Relaxed surfaces of Dy2AuZn16 (R3m)

Miller indices refer to the conventional cell with roughly a = 8.9 Å, c = 13.0 Å. A slab's termination, or an adsorbate's site, needn't be the most stable one. Unless it was free, the lattice is the bulk crystal's, which may come from another functional.

A (0001) slab (3 Au, 6 Dy and 48 Zn atoms), relaxed in r2SCAN with the first 19 atoms held:
57
Lattice="8.8711 0 0 -4.4355 7.6826 0 0 0 27.0665" pbc="T T F"
Dy 0 5.122 12.004
Zn -1.313 2.279 12.053
Zn 1.313 2.279 12.053
Dy 4.436 2.561 12.105
Zn -3.118 5.406 12.053
Zn 3.118 5.406 12.053
Zn -1.805 7.68 12.053
Zn 1.805 7.68 12.053
Zn 0 0 13.397
Zn 4.436 0.076 14.052
Zn 2.284 3.803 14.052
Zn 6.587 3.803 14.052
Zn 0 2.536 14.223
Zn -2.239 6.415 14.223
Zn 2.239 6.415 14.223
Zn 2.278 1.315 14.398
Zn 6.593 1.315 14.398
Zn 4.436 5.053 14.398
Au 0 5.122 15.063
Zn 3.152 0.288 7.625
Zn 5.719 0.288 7.625
Zn 1.825 2.586 7.625
Zn 7.046 2.586 7.625
Zn 3.109 4.809 7.625
Zn 5.762 4.809 7.625
Dy 0 0 7.777
Dy 0 5.122 7.922
Zn 4.436 2.561 8.867
Zn 0 2.619 9.685
Zn -2.168 6.373 9.685
Zn 2.168 6.373 9.685
Zn 2.273 1.312 9.876
Zn 6.599 1.312 9.876
Zn 4.436 5.059 9.876
Zn -2.162 3.874 10.096
Zn 2.162 3.874 10.096
Zn 0 7.618 10.096
Au 0 0 10.73
Dy 4.436 2.561 16.259
Zn -1.34 2.857 16.381
Zn 1.34 2.857 16.381
Zn -2.631 5.094 16.381
Zn 2.631 5.094 16.381
Zn -1.291 7.415 16.381
Zn 1.291 7.415 16.381
Dy 0 0 16.515
Zn 2.195 1.267 18.459
Zn 6.676 1.267 18.459
Zn 4.436 5.148 18.459
Zn 0 2.52 18.599
Zn -2.253 6.422 18.599
Zn 2.253 6.422 18.599
Zn -2.198 3.853 18.73
Zn 2.198 3.853 18.73
Zn 0 7.66 18.73
Zn 0 5.122 18.977
Au 4.436 2.561 19.115

A (0001) slab (3 Au, 6 Dy and 48 Zn atoms), relaxed in r2SCAN with the first 19 atoms held:
57
Lattice="8.8711 0 0 -4.4355 7.6826 0 0 0 27.0487" pbc="T T F"
Zn 0 5.122 12.004
Zn 2.152 1.242 12.658
Zn 6.719 1.242 12.658
Zn 4.436 5.198 12.658
Zn -2.196 3.854 12.829
Zn 2.196 3.854 12.829
Zn 0 7.658 12.829
Zn 0 2.492 13.005
Zn -2.278 6.437 13.005
Zn 2.278 6.437 13.005
Au 4.436 2.561 13.669
Dy 0 0 14.943
Zn 3.118 0.284 14.993
Zn 5.753 0.284 14.993
Zn 1.805 2.558 14.993
Zn 7.066 2.558 14.993
Zn 3.123 4.84 14.993
Zn 5.748 4.84 14.993
Dy 0 5.122 15.045
Zn 0 0 7.894
Zn 0 2.521 8.333
Zn -2.252 6.422 8.333
Zn 2.252 6.422 8.333
Zn 4.436 0.088 8.427
Zn 2.294 3.797 8.427
Zn 6.577 3.797 8.427
Zn 2.189 1.264 8.628
Zn 6.683 1.264 8.628
Zn 4.436 5.155 8.628
Au 0 5.122 9.162
Dy 4.436 2.561 10.547
Zn -1.292 2.826 10.651
Zn 1.292 2.826 10.651
Zn -2.634 5.151 10.651
Zn 2.634 5.151 10.651
Zn -1.342 7.388 10.651
Zn 1.342 7.388 10.651
Dy 0 0 10.932
Zn 4.436 2.561 16.313
Zn 0 2.639 16.99
Zn -2.15 6.363 16.99
Zn 2.15 6.363 16.99
Zn 2.226 1.285 17.186
Zn 6.645 1.285 17.186
Zn 4.436 5.112 17.186
Zn -2.169 3.869 17.338
Zn 2.169 3.869 17.338
Zn 0 7.627 17.338
Au 0 0 18.014
Dy 0 5.122 19.159
Dy 4.436 2.561 19.257
Zn -1.285 2.275 19.428
Zn 1.285 2.275 19.428
Zn -3.108 5.432 19.428
Zn 3.108 5.432 19.428
Zn -1.822 7.658 19.428
Zn 1.822 7.658 19.428

A (10-11) slab (2 Au, 4 Dy and 32 Zn atoms), relaxed in r2SCAN with the first 14 atoms held:
38
Lattice="6.7091 0 0 -0.8442 6.6558 0 0 0 28.1693" pbc="T T F"
Zn 5.333 1.212 12.13
Au 1.154 4.895 12.528
Zn 2.881 0.967 13.199
Zn 0.71 2.302 13.213
Zn 5.268 3.676 13.199
Zn 3.671 5.662 13.213
Zn -0.569 6.414 13.885
Zn 2.813 3.433 14.284
Zn 0.301 3.897 15.164
Zn 2.037 5.867 15.164
Dy 5.019 1.489 15.433
Zn 1.636 1.594 15.527
Zn 4.489 4.832 15.527
Zn -0.135 6.03 16.488
Zn 3.646 2.699 8.039
Zn 1.148 2.987 8.62
Zn 3.046 5.141 8.62
Zn 2.462 0.715 8.69
Zn 5.465 4.123 8.69
Dy 5.859 0.749 8.94
Zn 0.713 5.284 9.726
Zn -0.248 3.08 10.875
Zn 2.778 6.514 10.875
Dy 3.119 3.164 11.063
Zn 1.157 0.749 11.2
Zn 5.268 5.413 11.2
Zn 2.84 0.6 17.516
Zn 5.627 3.763 17.516
Dy 2.292 3.893 17.619
Zn 0.242 1.555 17.755
Zn 4.353 6.22 17.755
Zn 4.333 2.094 19.134
Au 0.356 5.599 19.19
Zn 1.912 1.479 19.794
Zn 4.638 4.573 19.794
Zn 0.026 3.107 19.852
Zn 2.785 6.239 19.852
Zn 6.089 0.547 20.226

A (11-20) slab (3 Au, 6 Dy and 48 Zn atoms), relaxed in r2SCAN with the first 19 atoms held:
57
Lattice="6.7091 0 0 1.6884 9.9248 0 0 0 27.3338" pbc="T T F"
Au 3.867 0.605 12.106
Zn 1.35 1.634 12.106
Zn 5.59 2.642 12.106
Dy 0.846 4.964 12.106
Zn 4.229 5.105 12.106
Zn 6.916 8.055 12.106
Dy 3.579 8.195 12.106
Zn 6.462 0.144 13.418
Zn 2.984 3.086 13.423
Zn 5.564 6.58 13.911
Zn 5.155 4.091 14.302
Zn 3.051 5.648 14.257
Zn 1.376 7.519 14.263
Zn 5.999 9.053 14.345
Zn 2.207 0.685 14.389
Zn 0.531 2.557 14.383
Zn 4.72 1.618 14.736
Zn 7.306 5.106 15.228
Zn 3.828 8.049 15.224
Zn 2.179 6.646 7.523
Zn 3.535 0.109 7.562
Zn 5.948 3.14 7.562
Zn 6.433 7.627 7.674
Dy 6.676 0.045 7.814
Dy 2.753 3.195 7.795
Au 4.638 5.538 7.778
Zn 7.245 5.154 8.736
Zn 3.884 8.029 8.759
Zn 4.718 1.623 9.495
Zn 2.201 0.656 9.742
Zn 0.538 2.569 9.757
Zn 2.981 5.622 9.948
Zn 1.412 7.555 9.933
Zn 5.971 9.046 9.909
Zn 5.212 4.089 9.982
Zn 5.579 6.589 10.316
Zn 6.457 0.158 10.82
Zn 2.983 3.082 10.804
Dy 0.017 0.011 16.433
Dy 2.716 3.235 16.451
Au 4.717 5.572 16.458
Zn 6.431 7.624 16.486
Zn 3.402 0.125 16.571
Zn 6.058 3.119 16.575
Zn 2.202 6.617 16.608
Zn 7.462 4.969 18.258
Zn 4.728 1.634 18.435
Zn 3.64 8.243 18.383
Zn 2.308 0.829 18.735
Zn 0.428 2.457 18.763
Zn 5.1 4.117 18.835
Zn 6.04 9.076 18.805
Zn 3.16 5.733 18.863
Zn 5.562 6.605 18.926
Zn 7.955 7.466 18.859
Zn 6.665 0.028 19.359
Zn 2.782 3.247 19.367

A (01-12) slab (3 Au, 6 Dy and 48 Zn atoms), relaxed in r2SCAN with the first 19 atoms held:
57
Lattice="6.7091 0 0 0 8.8711 0 0 0 29.2948" pbc="T T F"
Zn 4.515 0 12.649
Zn 1.145 2.63 12.632
Zn 1.145 6.241 12.632
Zn 5.333 2.278 13.572
Zn 5.333 6.593 13.572
Zn 0.275 0 13.657
Zn 2.881 1.317 14.101
Zn 6.503 4.436 14.107
Zn 2.881 7.554 14.101
Dy 3.13 4.436 14.247
Zn 0.71 2.196 15.106
Zn 0.71 6.675 15.106
Dy 5.019 0 15.979
Zn 1.636 0 16.12
Zn 5.268 3.123 16.121
Zn 5.268 5.748 16.121
Au 1.154 4.436 16.582
Zn 2.813 2.152 16.662
Zn 2.813 6.719 16.662
Zn 1.993 1.355 7.764
Zn 1.993 7.516 7.764
Zn 5.598 4.436 7.965
Zn 1.328 4.436 8.585
Zn 6.078 2.193 8.678
Zn 6.078 6.678 8.678
Zn 3.632 3.095 8.774
Zn 3.632 5.776 8.774
Zn 0.372 0 9.159
Dy 4.033 0 9.376
Zn 1.536 2.281 10.125
Zn 1.536 6.59 10.125
Zn 2.526 4.436 11.098
Dy 5.865 4.436 11.107
Zn 6.127 1.333 11.215
Zn 6.127 7.538 11.215
Au 1.977 0 11.561
Zn 3.675 2.283 11.64
Zn 3.675 6.588 11.64
Zn 3.669 4.436 17.571
Zn 0.276 1.802 17.67
Zn 0.276 7.069 17.67
Zn 4.512 2.211 18.569
Zn 6.158 4.436 18.633
Zn 4.512 6.66 18.569
Zn 5.591 0 19.041
Zn 1.994 3.132 19.011
Zn 1.994 5.739 19.011
Dy 2.311 0 19.19
Zn 6.503 2.419 20.351
Zn 6.503 6.452 20.351
Dy 4.129 4.436 20.836
Zn 4.413 1.292 21.128
Zn 4.413 7.579 21.128
Zn 1.082 4.436 21.235
Au 0.347 0 21.323
Zn 2.088 2.09 21.53
Zn 2.088 6.781 21.53

A (01-11) slab (5 Au, 10 Dy and 80 Zn atoms), relaxed in r2SCAN with the first 26 atoms held:
95
Lattice="8.8711 0 0 -4.4355 15.1011 0 0 0 26.2361" pbc="T T F"
Zn 0 8.576 11.511
Zn 4.436 9.178 11.778
Zn 0 4.24 11.952
Zn 0 14.436 12.079
Au 4.436 15.043 12.358
Zn -1.317 6.261 12.787
Zn 1.317 6.261 12.787
Zn 2.63 1.081 13.034
Zn 6.241 1.081 13.034
Dy 4.436 6.073 13.006
Zn -2.196 8.641 13.022
Zn 2.196 8.641 13.022
Zn -2.152 13.502 12.979
Zn 2.152 13.502 12.979
Zn 2.278 3.77 13.092
Zn 6.593 3.77 13.092
Dy 0 11.194 13.058
Zn -3.123 11.006 13.274
Zn 3.123 11.006 13.274
Zn 0 2.239 13.715
Zn 4.436 2.842 13.983
Zn 4.436 13.004 14.157
Zn 0 8.1 14.284
Au 4.436 8.707 14.563
Zn -3.118 15.025 14.991
Zn 3.118 15.025 14.991
Zn 4.436 11.963 7.888
Au 0 12.678 8.217
Zn 3.063 3.794 8.439
Zn 5.808 3.794 8.439
Zn 2.171 6.167 8.482
Zn 6.7 6.167 8.482
Zn -2.225 11.06 8.472
Zn 2.225 11.06 8.472
Zn -2.465 13.709 8.508
Zn 2.465 13.709 8.508
Zn 2.276 1.435 8.663
Zn 6.595 1.435 8.663
Dy 0 3.602 8.716
Zn -1.348 8.56 8.847
Zn 1.348 8.56 8.847
Dy 4.436 8.812 8.784
Zn 0 0.34 9.058
Zn 0 15.097 9.082
Zn 4.436 5.663 9.661
Zn 0 10.524 9.793
Au 0 6.339 10.01
Zn -1.345 12.547 10.686
Zn 1.345 12.547 10.686
Zn -2.218 14.968 10.739
Zn 2.218 14.968 10.739
Zn 2.275 4.772 10.791
Zn 6.596 4.772 10.791
Zn 2.679 7.381 10.8
Zn 6.192 7.381 10.8
Dy 4.436 12.47 10.832
Dy 4.436 2.456 10.908
Zn -2.3 10.137 10.886
Zn 2.3 10.137 10.886
Zn 1.298 2.218 11.076
Zn 7.573 2.218 11.076
Dy 0 14.798 15.111
Dy 0 4.821 15.181
Zn 2.124 7.144 15.21
Zn 6.747 7.144 15.21
Zn 2.122 2.326 15.296
Zn 6.749 2.326 15.296
Zn -1.788 9.88 15.272
Zn 1.788 9.88 15.272
Zn -2.145 12.498 15.294
Zn 2.145 12.498 15.294
Zn 3.112 4.721 15.386
Zn 5.759 4.721 15.386
Zn 4.436 10.952 16.01
Zn 4.436 6.727 16.342
Zn 0 11.571 16.413
Au 4.436 2.353 16.8
Zn 0 1.944 16.984
Zn 3.089 8.705 17.245
Zn 5.782 8.705 17.245
Dy 0 8.476 17.297
Dy 4.436 13.626 17.329
Zn 2.147 0.756 17.411
Zn 6.725 0.756 17.411
Zn 2.006 3.622 17.528
Zn 6.865 3.622 17.528
Zn 2.211 6.212 17.621
Zn 6.66 6.212 17.621
Zn -2.335 11.082 17.577
Zn 2.335 11.082 17.577
Zn -1.43 13.379 17.703
Zn 1.43 13.379 17.703
Zn 4.436 4.705 17.908
Zn 0 5.285 18.143
Zn 4.436 0.233 18.193

A (0001) slab (2 Au, 4 Dy and 32 Zn atoms), relaxed in RPBE with the first 18 atoms held:
38
Lattice="9.1012 0 0 -4.5506 7.8818 0 0 0 22.9071" pbc="T T F"
Zn 0 2.712 9.752
Zn -2.202 6.526 9.752
Zn 2.202 6.526 9.752
Zn 2.295 1.325 9.94
Zn 6.806 1.325 9.94
Zn 4.551 5.232 9.94
Zn -2.204 3.982 10.133
Zn 2.204 3.982 10.133
Zn 0 7.8 10.133
Au 0 0 10.781
Dy 0 5.255 12.126
Zn -1.352 2.346 12.165
Zn 1.352 2.346 12.165
Dy 4.551 2.627 12.205
Zn -3.195 5.538 12.165
Zn 3.195 5.538 12.165
Zn -1.843 7.879 12.165
Zn 1.843 7.879 12.165
Zn 3.213 0.26 7.555
Zn 5.888 0.26 7.555
Zn 1.832 2.652 7.555
Zn 7.269 2.652 7.555
Zn 3.17 4.969 7.555
Zn 5.932 4.969 7.555
Dy 0 0 7.875
Dy 0 5.255 7.993
Zn 4.551 2.627 8.855
Zn 4.551 0.042 14.316
Zn 2.312 3.92 14.316
Zn 6.789 3.92 14.316
Zn 2.332 1.346 14.487
Zn 6.769 1.346 14.487
Zn 4.551 5.189 14.487
Zn 0 2.611 14.646
Zn -2.29 6.576 14.646
Zn 2.29 6.576 14.646
Zn 0 0 14.764
Au 0 5.255 15.005

A (0001) slab (2 Au, 4 Dy and 32 Zn atoms), relaxed in RPBE with the first 19 atoms held:
38
Lattice="9.1012 0 0 -4.5506 7.8818 0 0 0 22.9071" pbc="T T F"
Zn 3.213 0.26 6.305
Zn 5.888 0.26 6.305
Zn 1.832 2.652 6.305
Zn 7.269 2.652 6.305
Zn 3.17 4.969 6.305
Zn 5.932 4.969 6.305
Dy 0 0 6.625
Dy 0 5.255 6.743
Zn 4.551 2.627 7.605
Zn 0 2.712 8.502
Zn -2.202 6.526 8.502
Zn 2.202 6.526 8.502
Zn 2.295 1.325 8.69
Zn 6.806 1.325 8.69
Zn 4.551 5.232 8.69
Zn -2.204 3.982 8.883
Zn 2.204 3.982 8.883
Zn 0 7.8 8.883
Au 0 0 9.531
Dy 0 5.255 10.793
Zn -1.338 2.358 10.946
Zn 1.338 2.358 10.946
Zn -3.177 5.544 10.946
Zn 3.177 5.544 10.946
Zn -1.839 7.861 10.946
Zn 1.839 7.861 10.946
Dy 4.551 2.627 11.136
Zn 4.551 0.033 13.103
Zn 2.304 3.925 13.103
Zn 6.798 3.925 13.103
Zn 2.333 1.347 13.264
Zn 6.768 1.347 13.264
Zn 4.551 5.188 13.264
Zn 0 2.608 13.443
Zn -2.292 6.578 13.443
Zn 2.292 6.578 13.443
Zn 0 0 13.551
Au 0 5.255 13.722

A (0001) slab (2 Au, 4 Dy and 32 Zn atoms), relaxed in RPBE with the first 19 atoms held:
38
Lattice="9.1012 0 0 -4.5506 7.8818 0 0 0 22.9071" pbc="T T F"
Au 0 5.255 6.652
Zn 0 0 6.893
Zn 0 2.611 7.011
Zn -2.29 6.576 7.011
Zn 2.29 6.576 7.011
Zn 2.332 1.346 7.17
Zn 6.769 1.346 7.17
Zn 4.551 5.189 7.17
Zn 4.551 0.042 7.341
Zn 2.312 3.92 7.341
Zn 6.789 3.92 7.341
Zn -1.352 2.346 9.493
Zn 1.352 2.346 9.493
Dy 4.551 2.627 9.452
Dy 0 5.255 9.531
Zn -3.195 5.538 9.493
Zn 3.195 5.538 9.493
Zn -1.843 7.879 9.493
Zn 1.843 7.879 9.493
Au 0 0 10.684
Zn -2.208 3.98 11.486
Zn 2.208 3.98 11.486
Zn 0 7.804 11.486
Zn 2.349 1.356 11.777
Zn 6.752 1.356 11.777
Zn 4.551 5.17 11.777
Zn 0 2.683 11.96
Zn -2.227 6.54 11.96
Zn 2.227 6.54 11.96
Zn 4.551 2.627 12.884
Dy 0 0 13.689
Dy 0 5.255 13.671
Zn 3.217 0.248 14.13
Zn 5.884 0.248 14.13
Zn 1.823 2.662 14.13
Zn 7.278 2.662 14.13
Zn 3.157 4.972 14.13
Zn 5.945 4.972 14.13

A (0001) slab with C added as an adsorbate (2 Au, 1 C, 4 Dy and 32 Zn atoms), relaxed in RPBE with the first 19 atoms held:
39
Lattice="9.1012 0 0 -4.5506 7.8818 0 0 0 22.9071" pbc="T T F"
Au 0 5.255 6.652
Zn 0 0 6.893
Zn 0 2.611 7.011
Zn -2.29 6.576 7.011
Zn 2.29 6.576 7.011
Zn 2.332 1.346 7.17
Zn 6.769 1.346 7.17
Zn 4.551 5.189 7.17
Zn 4.551 0.042 7.341
Zn 2.312 3.92 7.341
Zn 6.789 3.92 7.341
Zn -1.352 2.346 9.493
Zn 1.352 2.346 9.493
Dy 4.551 2.627 9.452
Dy 0 5.255 9.531
Zn -3.195 5.538 9.493
Zn 3.195 5.538 9.493
Zn -1.843 7.879 9.493
Zn 1.843 7.879 9.493
Au 0 0.032 10.674
Zn 0 7.791 11.421
Zn -2.259 3.996 11.475
Zn 2.258 3.996 11.474
Zn 2.436 1.362 11.778
Zn 6.665 1.362 11.778
Zn 0 2.71 11.839
Zn 4.551 5.262 11.774
Zn -2.198 6.541 11.975
Zn 2.197 6.541 11.976
Zn 4.55 2.695 13.031
Dy 0 0.216 13.736
Dy 0 5.029 13.758
C 0 2.609 13.983
Zn 3.252 0.145 14.118
Zn 5.848 0.146 14.118
Zn 3.184 5.073 14.122
Zn 5.916 5.074 14.123
Zn 2.036 2.661 14.157
Zn 7.065 2.661 14.157
